Relaxed crystal structures

Sr3IrO6 (P21/c), relaxed in r2SCAN+rVV10:
{"group": "P2_1/c", "cell": {"a": 5.794, "b": 6.036, "c": 10.097, "beta": 124.66}, "sites": [["Sr", "2a", 0, 0, 0], ["Sr", "4e", 0.263, 0.0543, 0.7479], ["Ir", "2d", 0.5, 0, 0.5], ["O", "4e", 0.1813, 0.041, 0.2806], ["O", "4e", 0.275, 0.6759, 0.0455], ["O", "4e", 0.3919, 0.2343, 0.0604]]}

Sr3Cr2Ge3O12 (Ia-3d), relaxed in r2SCAN+rVV10:
{"group": "Ia-3d", "cell": {"a": 12.526}, "sites": [["Sr", "24c", 0.125, 0, 0.25], ["Cr", "16a", 0, 0, 0], ["Ge", "24d", 0.375, 0, 0.25], ["O", "96h", 0.9623, 0.0468, 0.149]]}

SrLaCrGeO6 (F-43m), relaxed in r2SCAN+rVV10:
{"group": "F-43m", "cell": {"a": 7.672}, "sites": [["Sr", "4c", 0.25, 0.25, 0.25], ["La", "4d", 0.75, 0.75, 0.75], ["Cr", "4a", 0, 0, 0], ["Ge", "4b", 0.5, 0.5, 0.5], ["O", "24f", 0.2555, 0, 0]]}

Sr2MnGeO6 (Fm-3m), relaxed in r2SCAN+rVV10:
{"group": "Fm-3m", "cell": {"a": 7.581}, "sites": [["Sr", "8c", 0.25, 0.25, 0.25], ["Mn", "4a", 0, 0, 0], ["Ge", "4b", 0.5, 0.5, 0.5], ["O", "24e", 0.2507, 0, 0]]}

SrLaMnAlO6 (F-43m), relaxed in r2SCAN+rVV10:
{"group": "F-43m", "cell": {"a": 7.563}, "sites": [["Sr", "4c", 0.25, 0.25, 0.25], ["La", "4d", 0.75, 0.75, 0.75], ["Mn", "4a", 0, 0, 0], ["Al", "4b", 0.5, 0.5, 0.5], ["O", "24f", 0.2496, 0, 0]]}

SrLaMnAlO6 (F-43m), relaxed in PBEsol:
{"group": "F-43m", "cell": {"a": 7.548}, "sites": [["Sr", "4c", 0.25, 0.25, 0.25], ["La", "4d", 0.75, 0.75, 0.75], ["Mn", "4a", 0, 0, 0], ["Al", "4b", 0.5, 0.5, 0.5], ["O", "24f", 0.2493, 0, 0]]}

KSrMnTaO6 (F-43m), relaxed in r2SCAN+rVV10:
{"group": "F-43m", "cell": {"a": 7.751}, "sites": [["Sr", "4c", 0.25, 0.25, 0.25], ["K", "4d", 0.75, 0.75, 0.75], ["Mn", "4a", 0, 0, 0], ["Ta", "4b", 0.5, 0.5, 0.5], ["O", "24f", 0.2449, 0, 0]]}

Sr2MnTiO6 (Fm-3m), relaxed in r2SCAN+rVV10:
{"group": "Fm-3m", "cell": {"a": 7.671}, "sites": [["Sr", "8c", 0.25, 0.25, 0.25], ["Mn", "4a", 0, 0, 0], ["Ti", "4b", 0.5, 0.5, 0.5], ["O", "24e", 0.2463, 0, 0]]}

BaSrCrTaO6 (F-43m), relaxed in r2SCAN+rVV10:
{"group": "F-43m", "cell": {"a": 7.952}, "sites": [["Sr", "4c", 0.25, 0.25, 0.25], ["Ba", "4d", 0.75, 0.75, 0.75], ["Cr", "4a", 0, 0, 0], ["Ta", "4b", 0.5, 0.5, 0.5], ["O", "24f", 0.2505, 0, 0]]}

SrLaMnAlO6 (P4/nmm), relaxed in r2SCAN+rVV10:
{"group": "P4/nmm", "origin": 2, "cell": {"a": 5.353, "c": 7.574}, "sites": [["La", "2a", 0.75, 0.25, 0], ["Sr", "2b", 0.75, 0.25, 0.5], ["Mn", "2c", 0.25, 0.25, 0.253], ["Al", "2c", 0.25, 0.25, 0.7448], ["O", "2c", 0.25, 0.25, -0.0003], ["O", "2c", 0.25, 0.25, 0.4986], ["O", "8j", 0.4997, 0.4997, 0.242]]}

SrLaMnAlO6 (P63/mmc), relaxed in r2SCAN+rVV10:
{"group": "P6_3/mmc", "cell": {"a": 5.363, "c": 17.68}, "sites": [["Sr", "2a", 0, 0, 0], ["Sr", "2d", "1/3", "2/3", 0.75], ["La", "4f", "1/3", "2/3", 0.1233], ["Mn", "4e", 0, 0, 0.1804], ["Al", "4f", "1/3", "2/3", 0.5579], ["O", "6g", 0.5, 0, 0], ["O", "6h", 0.1581, 0.3162, 0.25], ["O", "12k", 0.8323, 0.6646, 0.1238]]}
